Relaxed structures from a DFT study of interstitial H in a stack of amorphous HfO2 between TaN(001) electrodes with 4.8 more O per nm²

They can include metastable forms and reference structures, such as a clean host or a free molecule. Learned potentials proposed many of the starting structures, and made any amorphous part.

A periodic cell (HHf57N65O126Ta65), relaxed in r2SCAN:
314
Lattice="11.2093 0 0 0 11.2093 0 -0.2153 0.2225 28.7962" pbc="T T T"
Ta 7.084 6.258 0.026
Ta 3.615 1.121 0.057
N 5.818 1.34 0.069
Ta 7.889 1.922 0.063
Ta 1.041 2.78 0.085
Ta 5.511 3.604 0.094
Ta 9.742 4.288 0.081
Ta 1.967 9.767 0.081
N 4.125 10.16 0.122
N 8.336 10.793 0.069
N 3.26 3.218 0.186
N 0.606 4.891 0.187
N 5 5.728 0.169
N 9.24 6.587 0.217
N 6.799 8.352 0.188
N 11.024 9.214 0.159
N 2.317 7.631 0.253
N 2.822 5.417 1.554
Ta 10.238 2.385 2.012
N 0.18 7.035 1.999
N 6.174 10.412 1.993
Ta 1.59 0.519 2.06
Ta 7.546 3.922 2.058
N 4.532 7.979 2.097
N 8.931 8.757 2.058
N 10.539 0.092 2.228
N 3.703 1.241 2.168
N 8.116 1.747 2.243
N 7.036 6.093 2.246
Ta 8.256 10.763 2.216
Ta 5.909 1.367 2.323
Ta 3.165 3.45 2.305
N 5.374 3.572 2.338
Ta 6.753 8.329 2.344
Ta 11.122 9.157 2.339
N 2.019 9.529 2.318
Ta 4.069 10.226 2.291
N 1.14 2.755 2.375
N 9.749 4.489 2.378
Ta 0.825 4.995 2.352
Ta 4.81 5.743 2.391
Ta 9.198 6.646 2.366
Ta 2.39 7.346 2.362
N 10.107 2.277 4.126
N 1.59 0.599 4.315
Ta 3.734 0.908 4.308
N 7.505 4.033 4.333
Ta 0.313 7.049 4.277
Ta 6.249 10.606 4.322
Ta 10.656 0.153 4.415
Ta 7.9 1.844 4.413
Ta 7.252 6.287 4.418
Ta 4.52 7.798 4.351
Ta 8.748 8.601 4.395
N 8.442 10.828 4.363
N 3.141 3.083 4.532
Ta 5.242 3.696 4.531
Ta 2.857 5.338 4.514
N 9.464 6.486 4.531
N 10.876 9.098 4.516
Ta 1.819 9.679 4.542
N 5.749 1.555 4.602
N 0.645 4.863 4.552
N 2.394 7.559 4.647
N 6.572 8.434 4.613
N 4.063 9.976 4.575
Ta 0.977 2.647 4.672
Ta 9.707 4.351 4.692
N 5.074 5.796 4.687
H 9.663 0.866 5.69
N 3.515 0.97 6.527
N 6.368 10.589 6.53
Ta 1.341 0.662 6.64
N 7.859 1.814 6.632
Ta 7.763 3.998 6.586
N 7.147 6.192 6.643
N 0.215 7.09 6.633
N 4.452 7.946 6.603
N 8.821 8.77 6.604
Ta 10.969 9.425 6.628
Ta 8.613 10.918 6.607
Ta 10.145 2.369 6.702
N 5.577 3.657 6.675
Ta 0.619 4.775 6.69
N 2.779 5.333 6.739
Ta 9.301 6.702 6.693
N 1.988 9.736 6.708
Ta 5.669 1.442 6.82
Ta 3.376 3.119 6.759
Ta 6.586 8.402 6.843
Ta 4.212 10.141 6.831
Ta 2.31 7.55 6.899
N 1.139 2.767 6.961
N 9.789 4.578 7.049
Ta 4.994 5.796 6.972
N 10.578 0.219 7.384
N 8.416 10.814 8.729
N 1.6 0.534 8.833
Ta 3.785 0.961 8.849
Ta 8.068 2.106 8.777
N 10.165 2.392 8.799
N 7.637 4.106 8.78
N 0.677 5.044 8.839
N 9.295 6.795 8.833
Ta 6.327 10.345 8.795
N 3.11 3.061 8.89
Ta 5.273 3.616 8.899
Ta 7.178 6.16 8.887
Ta 4.625 7.832 8.928
Ta 2.011 9.516 8.922
N 5.989 1.44 8.993
Ta 2.841 5.246 9.003
Ta 0.433 7.207 8.958
N 10.957 9.174 8.971
N 2.567 7.374 9.097
N 6.86 8.284 9.06
N 4.132 9.969 9.063
N 4.987 5.711 9.279
Ta 10.451 11.108 9.349
Ta 9.909 4.509 9.351
Ta 0.979 2.433 9.514
Ta 8.779 8.701 9.677
O 11.085 1.01 10.793
O 7.98 2.224 10.782
O 11.062 3.572 10.839
O 6.233 10.514 10.802
O 4.067 0.796 10.932
O 5.159 3.456 10.882
O 2.677 4.954 10.949
O 7.179 5.864 10.879
O 0.686 7.143 11.022
O 2.22 9.603 10.969
O 9.397 10.25 10.952
O 9.746 5.444 11.067
O 4.706 7.866 11.068
O 1.917 2.205 11.214
Hf 6.076 1.313 11.297
Hf 5.287 5.927 11.55
O 8.503 8.059 11.456
Hf 4.264 9.914 11.575
Hf 0.706 5.232 11.956
Hf 3.473 3.086 12.271
Hf 8.62 6.242 12.528
Hf 1.347 8.498 12.516
Hf 0.844 0.928 12.576
Hf 8.825 2.561 12.606
O 0.229 10.213 12.709
O 7.553 1.03 12.852
Hf 9.353 9.572 12.85
O 5.253 2.299 13.026
O 7.89 4.294 13.008
O 4.362 4.887 13.047
O 6.511 6.632 13.083
O 5.271 10.833 13.065
O 1.875 4.051 13.248
O 10.37 7.885 13.197
O 3.196 9.14 13.269
O 2.634 1.337 13.419
O 10.572 1.947 13.41
O 1.645 6.575 13.367
O 10.52 5.344 13.498
O 7.729 8.964 14.133
Hf 6 0.939 14.26
O 9.465 10.817 14.464
Hf 3.014 5.222 14.567
O 8.496 2.581 14.731
O 4.279 6.977 14.671
O 8.462 6.261 14.806
Hf 6.317 7.57 14.819
O 1.209 8.591 14.826
Hf -0.107 6.752 14.867
Hf 7.444 4.327 15.036
O 0.687 0.464 15.135
O 3.379 3.217 15.164
Hf 3.299 8.577 15.336
Hf 2.571 1.208 15.422
Hf 9.985 1.431 15.495
O 4.491 0.685 15.618
O 5.201 9.24 15.691
O 7.094 0.171 15.789
O 1.642 6.179 15.859
O 10.049 8.357 15.871
Hf 8.363 9.789 15.944
O 6.157 3.07 15.966
O 6.32 5.897 16.082
Hf 0.393 9.84 16.16
O -0.108 2.885 16.304
O 2.54 10.329 16.47
O 7.38 8.104 16.651
O 3.764 5.167 16.776
O 10.544 5.768 16.762
O 8.422 4.355 16.859
Hf 8.627 6.505 16.905
O 9.915 10.845 16.868
Hf 4.342 3.252 16.988
Hf 5.515 10.772 17.087
O 3.511 7.689 17.25
O 2.684 2.031 17.262
O 8.973 1.806 17.499
Hf 10.383 3.943 17.744
O 5.425 1.588 17.865
Hf 2.129 6.235 17.852
Hf 5.265 6.42 17.862
O 0.859 8.895 17.889
O 7.252 10.209 17.942
O 0.823 0.501 18.13
Hf 7.245 2.76 18.059
O 5.743 4.297 18.418
O 9.445 7.648 18.377
O 1.272 4.359 18.452
O 7.357 6.32 18.646
Hf 2.307 10.307 18.721
Hf 10.084 0.44 18.787
O 4.46 10.612 18.825
Hf 1.704 2.313 18.995
O 5.623 8.1 19.104
Hf 7.661 8.544 19.101
O 10.882 2.438 19.171
O 3.663 3.099 19.24
O 3.756 5.947 19.177
O 8.533 3.728 19.326
O 0.998 6.81 19.506
O 9.356 9.873 19.511
Hf 10.889 8.417 19.584
Hf 4.718 1.34 19.847
O 6.805 1.654 19.801
O 2.685 0.814 19.984
O 0.704 10.143 20.099
O 2.905 9.006 20.156
O 10.337 5.015 20.275
O 9.182 1.199 20.443
Hf 4.554 4.521 20.384
Hf 8.231 5.441 20.398
O 8.499 7.409 20.75
Hf 4.832 9.091 20.788
Hf 10.035 2.955 21.01
Hf 1.119 5.411 21.032
O 7.044 9.481 20.966
O 6.37 4.946 21.237
Hf 7.495 0.384 21.29
O 1.013 3.207 21.269
O 5.322 11.295 21.363
O 4.892 2.753 21.502
O 3.103 5.019 21.652
O 10.907 8.441 21.72
O 4.803 7.424 21.815
Hf 1.688 9.548 21.871
O 8.614 4.184 22.109
O 1.918 7.222 22.108
Hf 8.637 8.627 22.38
O 3.601 9.931 22.398
O 8.944 10.64 22.417
O 0.887 11.262 22.617
O 7.228 1.709 22.71
O 10.4 1.929 22.678
O 0.128 5.375 22.737
Hf 6.322 3.53 22.843
Hf 3.726 6.434 23.137
O 9.365 6.899 23.17
Hf 4.449 0.3 23.318
Hf 1.085 2.374 23.293
Hf 0.317 7.372 23.491
Hf 10.393 11.133 23.725
O 2.838 1.394 23.913
O 4.832 4.742 23.866
Hf 9.442 4.911 23.857
O 7.419 8.434 24.001
O 1.495 9.024 24.016
O 6.243 10.851 23.997
O 10.06 9.074 24.194
O 5.297 2.154 24.333
O 2.143 3.819 24.322
O 7.587 3.502 24.538
O 4.552 7.946 24.521
O 10.788 3.568 24.617
O 2.154 6.609 24.601
O 9.058 1.024 24.792
O 0.504 1.142 24.979
Hf 7.119 1.344 25.035
O 8.082 5.856 24.99
O 3.78 10.434 25.008
O 10.695 6.27 25.075
Hf 8.955 7.672 25.312
Hf 6.055 9.289 25.292
Hf 3.933 3.43 25.378
Hf 2.853 8.424 25.504
Hf 0.997 4.908 25.67
Hf 2.269 0.395 25.761
Hf 10.081 2.258 26.276
Hf 7.377 4.514 26.393
O 7.827 8.959 26.512
O 6.337 11.189 26.5
O 2.871 4.731 26.587
O 3.397 1.719 26.674
O 7.818 2.267 26.764
O 5.402 3.822 26.762
O 9.423 4.351 26.779
O 1.923 9.861 26.787
O 10.313 0.316 26.909
O 0.669 3.206 26.863
O 6.779 6.413 26.958
O 10.027 8.014 27.04
O 1.042 6.541 27.059
O 3.521 7.247 27.07
O 5.067 9.131 27.072
Ta 2.609 5.845 28.273
Ta 5.996 10.596 28.337
Ta 8.693 8.926 28.362
N 1.357 0.929 28.542
N 9.849 2.39 28.56
N 7.39 4.334 28.619
Ta -0.039 7.286 28.572
Ta 4.359 8.119 28.68
Ta 10.541 0.344 28.769

A periodic cell (HHf57N65O126Ta65), relaxed in r2SCAN:
314
Lattice="11.2093 0 0 0 11.2093 0 -0.2153 0.2225 28.7962" pbc="T T T"
Ta 10.792 0.139 0.027
Ta 3.641 1.137 0.05
N 5.857 1.352 0.077
Ta 7.91 1.923 0.079
Ta 1.099 2.777 0.101
Ta 5.554 3.622 0.077
Ta 9.78 4.3 0.112
Ta 7.19 6.292 0.069
Ta 2.012 9.771 0.087
N 4.18 10.178 0.144
N 8.388 10.828 0.105
N 3.323 3.223 0.152
N 0.64 4.91 0.181
N 5.08 5.757 0.159
N 9.335 6.586 0.23
N 6.842 8.378 0.209
N 11.079 9.232 0.187
N 2.378 7.653 0.255
N 2.877 5.431 1.508
N 8.973 8.764 2.006
Ta 1.668 0.534 2.068
Ta 10.248 2.41 2.082
Ta 7.64 3.92 2.054
N 0.263 7.071 2.05
N 4.595 8.004 2.103
N 6.26 10.44 2.065
N 3.756 1.273 2.161
N 10.619 0.149 2.327
Ta 5.939 1.428 2.333
N 8.159 1.737 2.251
N 1.185 2.786 2.331
Ta 3.22 3.484 2.276
N 5.428 3.618 2.305
Ta 0.891 5.025 2.314
N 7.095 6.07 2.265
N 2.037 9.532 2.297
Ta 4.103 10.244 2.311
Ta 8.379 10.749 2.291
N 9.829 4.559 2.382
Ta 4.847 5.766 2.38
Ta 9.261 6.711 2.382
Ta 2.481 7.334 2.364
Ta 6.818 8.317 2.353
Ta 11.113 9.184 2.409
N 1.598 0.598 4.277
Ta 3.709 0.886 4.281
N 10.056 2.263 4.343
N 7.679 4.069 4.343
Ta 0.228 7.183 4.343
Ta 7.846 1.818 4.366
Ta 7.124 6.296 4.401
Ta 4.665 7.836 4.358
Ta 8.855 8.76 4.373
Ta 6.303 10.601 4.359
Ta 1.041 2.82 4.457
N 3.353 3.153 4.451
Ta 5.536 3.663 4.532
N 0.64 5.037 4.534
Ta 2.823 5.333 4.476
Ta 1.834 9.59 4.494
N 8.546 10.949 4.453
N 5.687 1.506 4.61
Ta 9.832 4.341 4.623
N 9.315 6.55 4.592
N 2.457 7.513 4.585
N 4.111 9.976 4.592
Ta 10.731 0.301 4.672
N 5.003 5.731 4.705
N 6.729 8.47 4.662
N 10.881 9.339 4.658
H 1.945 2.117 5.773
N 8.191 1.905 6.525
N 3.727 1.008 6.617
Ta 10.318 2.362 6.624
Ta 7.522 3.954 6.614
N 7.213 6.177 6.625
N 0.291 6.882 6.624
N 4.438 7.904 6.615
N 8.818 8.826 6.636
N 6.218 10.499 6.563
Ta 8.316 10.982 6.637
Ta 1.462 0.68 6.713
Ta 3.062 3.098 6.743
N 5.271 3.583 6.699
Ta 0.747 4.668 6.74
N 2.839 5.343 6.747
N 1.959 9.786 6.663
Ta 5.979 1.494 6.776
N 9.734 4.53 6.836
Ta 9.408 6.791 6.773
Ta 2.283 7.609 6.789
N 10.53 0.108 6.931
Ta 6.578 8.308 6.864
Ta 11.05 9.087 6.869
Ta 4.121 10.071 6.916
Ta 5 5.765 6.976
N 1.031 2.697 7.534
Ta 7.919 2.003 8.732
N 8.335 10.833 8.74
N 9.968 2.292 8.771
N 3.347 3.114 8.798
N 7.651 4.093 8.794
Ta 6.238 10.37 8.834
N 1.558 0.511 8.856
Ta 3.746 0.877 8.881
Ta 5.381 3.729 8.899
Ta 7.127 6.158 8.877
N 9.244 6.725 8.864
Ta 0.245 7.185 8.902
N 2.46 7.391 8.933
Ta 2.047 9.636 8.938
N 5.815 1.466 8.98
N 0.641 4.918 8.981
Ta 2.808 5.208 9.017
Ta 4.571 7.828 8.966
N 6.9 8.336 9.043
N 10.936 9.224 9.049
N 4.134 9.919 9.19
Ta 10.356 11.156 9.152
N 4.944 5.774 9.283
Ta 9.812 4.507 9.374
Ta 0.682 2.435 9.565
Ta 8.812 8.749 9.702
O 11.034 0.895 10.727
O 7.911 2.208 10.745
O 6.207 10.561 10.821
O 5.176 3.542 10.88
O 7.156 5.893 10.871
O 9.355 10.286 10.921
O 3.998 0.822 10.955
O 10.675 3.44 10.98
O 2.702 4.969 10.954
O 9.759 5.533 11.048
O 0.675 7.147 11.008
O 2.204 9.638 10.99
O 4.665 7.856 11.079
O 1.805 2.296 11.19
Hf 6.046 1.364 11.331
O 8.461 8.091 11.459
Hf 5.269 5.897 11.57
Hf 4.252 9.935 11.631
Hf 0.66 5.242 11.928
Hf 3.409 3.099 12.233
Hf 0.83 0.881 12.496
Hf 8.892 2.621 12.49
Hf 8.611 6.271 12.525
Hf 1.319 8.485 12.494
O 0.185 10.177 12.693
Hf 9.33 9.579 12.817
O 7.53 1.139 12.857
O 5.178 2.326 13.007
O 7.9 4.308 12.953
O 4.332 4.874 13.063
O 6.491 6.604 13.096
O 5.27 10.9 13.085
O 1.842 4.058 13.232
O 10.319 7.864 13.185
O 1.599 6.556 13.342
O 3.184 9.131 13.279
O 2.586 1.331 13.383
O 10.576 1.868 13.367
O 10.501 5.33 13.474
O 7.71 8.936 14.128
Hf 6.005 1.038 14.281
O 9.411 10.814 14.429
Hf 2.985 5.205 14.563
O 8.564 2.637 14.685
O 4.26 6.957 14.667
O 8.462 6.247 14.799
Hf 6.298 7.553 14.827
O 1.185 8.581 14.808
Hf 11.078 6.745 14.852
Hf 7.458 4.315 14.988
O 0.677 0.411 15.132
O 3.321 3.201 15.159
Hf 3.273 8.546 15.344
Hf 2.544 1.196 15.391
Hf 9.985 1.401 15.423
O 4.47 0.693 15.608
O 5.183 9.217 15.689
O 7.076 0.167 15.772
O 6.13 3.038 15.856
O 1.64 6.211 15.853
O 10.038 8.348 15.872
Hf 8.346 9.776 15.922
O 6.321 5.885 16.085
O -0.074 2.839 16.25
Hf 0.388 9.811 16.174
O 2.537 10.297 16.477
O 10.529 5.73 16.715
O 7.382 8.088 16.661
O 8.4 4.333 16.849
O 3.754 5.136 16.769
O 9.903 10.841 16.831
Hf 8.614 6.475 16.905
Hf 4.337 3.218 16.954
Hf 5.502 10.762 17.059
O 2.686 1.988 17.257
O 3.523 7.662 17.258
O 8.985 1.824 17.468
Hf 10.391 3.889 17.666
O 5.443 1.587 17.847
Hf 2.128 6.21 17.85
Hf 5.263 6.4 17.859
O 0.866 8.857 17.896
O 7.243 10.201 17.925
O 0.809 0.464 18.143
Hf 7.249 2.764 18.066
O 1.26 4.33 18.398
O 5.746 4.267 18.385
O 9.453 7.589 18.388
Hf 10.061 0.446 18.743
O 7.347 6.299 18.651
Hf 2.315 10.279 18.723
O 4.467 10.612 18.811
Hf 1.706 2.292 18.981
O 5.632 8.086 19.109
Hf 7.669 8.532 19.082
O 10.882 2.434 19.152
O 3.663 3.081 19.234
O 3.758 5.917 19.175
O 8.54 3.719 19.333
O 1.006 6.779 19.516
O 9.379 9.856 19.462
Hf 10.892 8.392 19.592
Hf 4.723 1.323 19.831
O 6.811 1.649 19.799
O 2.688 0.798 19.978
O 0.739 10.087 20.113
O 2.939 8.987 20.157
O 10.335 5.016 20.341
O 9.19 1.179 20.43
Hf 4.55 4.498 20.387
Hf 8.237 5.436 20.401
O 8.494 7.407 20.752
Hf 4.856 9.079 20.789
Hf 10.04 2.945 20.997
O 7.062 9.482 20.954
Hf 1.117 5.405 21.059
O 6.368 4.931 21.227
Hf 7.506 0.376 21.287
O 1.016 3.204 21.268
O 5.333 11.286 21.356
O 4.897 2.737 21.507
O 3.109 5.018 21.659
O 10.9 8.424 21.731
O 4.824 7.418 21.827
Hf 1.71 9.522 21.873
O 8.598 4.162 22.118
O 1.922 7.233 22.124
Hf 8.636 8.611 22.392
O 3.616 9.924 22.406
O 8.951 10.625 22.419
O 0.883 11.244 22.613
O 7.239 1.699 22.712
O 10.404 1.928 22.676
Hf 6.34 3.52 22.84
O 0.155 5.37 22.781
Hf 3.741 6.433 23.142
O 9.37 6.883 23.173
Hf 4.47 0.301 23.311
Hf 1.088 2.356 23.293
Hf 0.31 7.377 23.514
Hf 10.403 11.108 23.725
Hf 9.461 4.895 23.843
O 2.843 1.37 23.897
O 4.842 4.741 23.867
O 7.414 8.414 24.018
O 1.488 9.031 24.037
O 6.264 10.857 24.007
O 10.049 9.053 24.21
O 5.306 2.151 24.337
O 2.148 3.798 24.337
O 4.559 7.945 24.529
O 7.593 3.474 24.557
O 10.798 3.554 24.633
O 2.159 6.606 24.605
O 9.08 1.007 24.809
O 0.516 1.125 24.983
Hf 7.142 1.35 25.043
O 8.085 5.819 24.959
O 3.809 10.429 25.015
O 10.69 6.265 25.097
Hf 8.931 7.647 25.34
Hf 6.062 9.302 25.301
Hf 3.952 3.44 25.375
Hf 2.856 8.421 25.501
Hf 1.003 4.907 25.678
Hf 2.291 0.392 25.756
Hf 10.105 2.255 26.286
Hf 7.423 4.516 26.409
O 7.849 9.006 26.512
O 6.355 11.215 26.521
O 2.889 4.75 26.574
O 3.419 1.72 26.664
O 7.871 2.263 26.788
O 5.435 3.842 26.76
O 9.464 4.343 26.805
O 1.957 9.861 26.8
O 0.696 3.197 26.881
O 10.343 0.346 26.96
O 6.945 6.45 26.977
O 10.044 8.054 27.041
O 1.066 6.586 27.058
O 3.57 7.261 27.06
O 5.115 9.143 27.096
Ta 2.642 5.883 28.246
Ta 8.719 8.967 28.363
Ta 6.05 10.628 28.358
N 1.39 0.919 28.544
N 9.891 2.404 28.649
N 7.429 4.343 28.639
Ta -0.024 7.325 28.576
Ta 4.406 8.128 28.681

A periodic cell (HHf57N65O126Ta65), relaxed in r2SCAN:
314
Lattice="11.2093 0 0 0 11.2093 0 -0.2153 0.2225 28.7962" pbc="T T T"
Ta 10.743 0.152 0.049
N 5.824 1.331 0.041
Ta 7.102 6.301 0.039
Ta 3.672 1.126 0.059
Ta 7.881 1.906 0.096
Ta 1.044 2.749 0.107
Ta 5.522 3.587 0.066
Ta 9.723 4.28 0.133
Ta 1.919 9.76 0.087
N 4.118 10.157 0.136
N 8.355 10.812 0.117
N 3.27 3.207 0.15
N 0.563 4.904 0.213
N 5.039 5.737 0.15
N 9.258 6.629 0.248
N 2.32 7.65 0.249
N 6.837 8.38 0.202
N 11 9.237 0.187
N 2.849 5.451 1.508
N 0.195 7.07 2.018
N 6.199 10.387 2.02
Ta 1.59 0.533 2.09
Ta 10.234 2.373 2.099
Ta 7.593 3.931 2.061
N 4.551 7.989 2.101
N 3.683 1.263 2.183
Ta 3.195 3.445 2.215
N 7.041 6.088 2.244
N 8.935 8.803 2.161
Ta 5.892 1.315 2.3
N 5.403 3.551 2.26
Ta 0.787 5.026 2.299
N 2.039 9.529 2.27
Ta 4.076 10.241 2.285
Ta 8.293 10.835 2.284
N 10.558 0.141 2.367
N 8.082 1.806 2.352
N 1.138 2.768 2.361
N 9.785 4.52 2.417
Ta 4.842 5.745 2.371
Ta 9.199 6.675 2.393
Ta 2.416 7.339 2.368
Ta 6.778 8.319 2.366
Ta 11.113 9.189 2.398
H 2.239 4.555 3.234
N 1.606 0.655 4.324
Ta 3.736 0.896 4.331
N 7.501 4.04 4.333
Ta 0.278 7.098 4.31
Ta 4.542 7.84 4.346
Ta 6.325 10.608 4.342
N 10.112 2.27 4.361
Ta 5.284 3.8 4.4
Ta 7.272 6.311 4.407
N 8.553 10.9 4.446
N 5.733 1.604 4.509
N 3.286 3.094 4.496
Ta 8.813 8.659 4.459
Ta 1.851 9.703 4.457
Ta 10.715 0.214 4.637
Ta 7.894 1.836 4.557
Ta 1.119 2.759 4.602
N 0.588 4.942 4.573
Ta 2.89 5.418 4.614
N 9.43 6.512 4.598
N 2.403 7.59 4.612
N 6.626 8.441 4.644
N 10.904 9.23 4.649
N 4.12 9.985 4.569
Ta 9.682 4.36 4.727
N 5.093 5.858 4.692
N 6.196 10.569 6.532
Ta 1.483 0.764 6.643
N 3.723 1.027 6.595
N 5.326 3.636 6.617
Ta 7.634 3.94 6.608
N 7.224 6.19 6.638
N 0.274 6.911 6.631
N 4.456 7.895 6.621
Ta 8.335 10.818 6.637
Ta 6.007 1.582 6.682
N 8.234 1.779 6.656
Ta 10.328 2.375 6.651
Ta 3.034 3.099 6.708
N 8.861 8.794 6.699
N 1.992 9.799 6.653
Ta 0.695 4.668 6.75
N 2.839 5.365 6.786
Ta 9.388 6.786 6.778
Ta 2.29 7.585 6.82
N 10.547 0.123 6.906
Ta 6.593 8.365 6.862
Ta 11.135 9.126 6.874
Ta 4.133 10.055 6.91
N 9.765 4.539 7.004
Ta 5.059 5.769 6.976
N 1.073 2.701 7.534
N 8.37 10.833 8.748
N 1.631 0.537 8.834
Ta 7.965 2.061 8.763
N 10.003 2.287 8.79
N 3.381 3.106 8.791
N 7.651 4.102 8.815
Ta 6.281 10.376 8.8
Ta 3.757 0.897 8.864
N 5.872 1.47 8.914
Ta 5.398 3.729 8.88
Ta 7.144 6.176 8.888
N 9.28 6.77 8.876
Ta 0.327 7.206 8.929
N 0.694 4.936 9.024
Ta 2.868 5.201 9.007
N 2.499 7.42 8.971
Ta 4.577 7.865 8.973
Ta 2.051 9.666 8.952
N 6.905 8.333 9.067
N 10.955 9.206 9.065
Ta 10.387 11.143 9.104
N 4.155 9.952 9.185
Ta 9.835 4.521 9.349
N 4.978 5.794 9.271
Ta 0.705 2.44 9.565
Ta 8.812 8.748 9.723
O 11.098 0.861 10.687
O 7.939 2.187 10.753
O 6.225 10.575 10.802
O 4.033 0.868 10.92
O 5.219 3.556 10.863
O 7.178 5.891 10.874
O 9.378 10.274 10.934
O 10.668 3.428 10.994
O 2.764 4.978 10.957
O 9.797 5.554 11.035
O 0.722 7.159 11.018
O 2.225 9.684 10.999
O 4.686 7.873 11.084
O 1.821 2.318 11.187
Hf 6.075 1.362 11.34
O 8.463 8.09 11.475
Hf 5.286 5.898 11.567
Hf 4.282 9.949 11.62
Hf 0.692 5.237 11.907
Hf 3.438 3.109 12.212
Hf 0.861 0.867 12.47
Hf 8.94 2.632 12.491
Hf 8.645 6.264 12.519
Hf 1.353 8.489 12.507
O 0.207 10.169 12.707
Hf 9.353 9.573 12.824
O 7.558 1.16 12.872
O 7.929 4.307 12.946
O 5.201 2.342 12.997
O 4.364 4.873 13.066
O 6.514 6.595 13.097
O 5.297 10.941 13.058
O 1.871 4.058 13.219
O 10.34 7.853 13.182
O 1.622 6.551 13.341
O 3.217 9.138 13.278
O 2.61 1.32 13.365
O 10.608 1.841 13.36
O 10.531 5.316 13.46
O 7.728 8.934 14.133
Hf 6.032 1.069 14.287
O 9.435 10.808 14.439
Hf 3.004 5.204 14.554
O 8.617 2.654 14.685
O 4.28 6.956 14.665
O 8.501 6.237 14.798
Hf 11.095 6.731 14.845
Hf 6.318 7.549 14.823
O 1.21 8.572 14.804
Hf 7.484 4.315 14.979
O 0.701 0.406 15.143
O 3.337 3.196 15.151
Hf 3.298 8.548 15.342
Hf 2.565 1.196 15.375
Hf 10.015 1.394 15.425
O 4.488 0.686 15.595
O 5.207 9.215 15.683
O 7.094 0.167 15.768
O 6.147 3.024 15.821
O 1.654 6.195 15.849
O 10.058 8.34 15.871
Hf 8.361 9.775 15.926
O 6.347 5.878 16.078
Hf 0.404 9.804 16.167
O -0.046 2.833 16.257
O 2.56 10.289 16.476
O 10.547 5.721 16.718
O 7.401 8.082 16.662
O 3.774 5.13 16.763
O 9.922 10.832 16.839
Hf 4.359 3.212 16.942
O 8.414 4.326 16.852
Hf 8.633 6.468 16.904
Hf 5.516 10.761 17.051
O 2.713 1.981 17.247
O 3.539 7.655 17.252
O 9.008 1.819 17.471
Hf 10.405 3.881 17.669
O 5.463 1.583 17.837
Hf 2.145 6.201 17.843
Hf 5.28 6.392 17.852
O 0.881 8.858 17.892
O 7.253 10.196 17.92
O 0.83 0.468 18.131
Hf 7.27 2.755 18.067
O 1.279 4.325 18.403
O 5.765 4.258 18.37
O 9.465 7.578 18.394
O 7.358 6.292 18.647
Hf 2.329 10.283 18.715
Hf 10.087 0.433 18.753
O 4.48 10.611 18.805
Hf 1.723 2.288 18.964
O 5.641 8.08 19.109
Hf 7.677 8.526 19.079
O 10.9 2.427 19.157
O 3.68 3.076 19.226
O 3.776 5.912 19.168
O 8.549 3.707 19.34
O 1.021 6.774 19.507
O 9.386 9.845 19.462
Hf 10.91 8.388 19.58
Hf 4.734 1.319 19.826
O 6.819 1.647 19.799
O 2.7 0.797 19.974
O 0.737 10.103 20.102
O 2.941 8.992 20.156
O 10.343 5.013 20.327
O 9.199 1.174 20.428
Hf 4.557 4.493 20.384
Hf 8.243 5.431 20.398
O 8.484 7.4 20.756
Hf 4.861 9.079 20.787
O 7.068 9.484 20.95
Hf 10.047 2.943 20.994
Hf 1.123 5.399 21.052
O 6.374 4.926 21.223
Hf 7.508 0.377 21.287
O 1.019 3.204 21.277
O 5.335 11.286 21.357
O 4.9 2.732 21.506
O 3.118 5.015 21.654
O 10.909 8.423 21.719
O 4.825 7.422 21.831
Hf 1.709 9.536 21.867
O 8.607 4.166 22.116
O 1.928 7.223 22.114
Hf 8.646 8.615 22.38
O 3.614 9.929 22.403
O 8.955 10.629 22.415
O 0.896 11.258 22.613
O 7.243 1.698 22.714
O 10.402 1.928 22.68
Hf 6.34 3.517 22.84
O 0.153 5.367 22.77
Hf 3.74 6.432 23.141
O 9.377 6.889 23.173
Hf 4.457 0.304 23.314
Hf 1.088 2.368 23.296
Hf 0.323 7.372 23.501
Hf 10.405 11.125 23.719
Hf 9.457 4.899 23.846
O 2.847 1.401 23.92
O 4.841 4.739 23.865
O 7.431 8.426 24.011
O 1.494 9.031 24.015
O 6.246 10.852 24.003
O 10.068 9.064 24.199
O 5.309 2.153 24.335
O 2.14 3.816 24.335
O 4.565 7.957 24.529
O 7.597 3.486 24.554
O 10.787 3.56 24.641
O 2.164 6.618 24.607
O 9.074 1.005 24.812
O 0.508 1.134 24.982
Hf 7.135 1.345 25.047
O 8.1 5.835 24.983
O 3.778 10.441 25.016
O 10.702 6.269 25.089
Hf 8.961 7.657 25.319
Hf 6.071 9.294 25.296
Hf 3.94 3.429 25.367
Hf 2.857 8.444 25.49
Hf 1.001 4.908 25.686
Hf 2.27 0.403 25.776
Hf 10.082 2.258 26.292
Hf 7.402 4.515 26.406
O 7.86 8.982 26.514
O 6.372 11.195 26.507
O 2.891 4.751 26.579
O 3.409 1.727 26.675
O 7.848 2.263 26.79
O 5.419 3.821 26.755
O 9.434 4.348 26.826
O 1.919 9.863 26.797
O 0.671 3.207 26.893
O 10.34 0.361 26.97
O 6.847 6.435 26.962
O 10.049 8.024 27.041
O 1.055 6.543 27.073
O 3.548 7.289 27.065
O 5.106 9.158 27.089
Ta 2.653 5.901 28.249
Ta 6.022 10.614 28.349
Ta 8.709 8.944 28.354
N 1.39 0.92 28.562
N 7.377 4.351 28.636
Ta -0.033 7.316 28.58
N 9.847 2.413 28.654
Ta 4.38 8.156 28.692
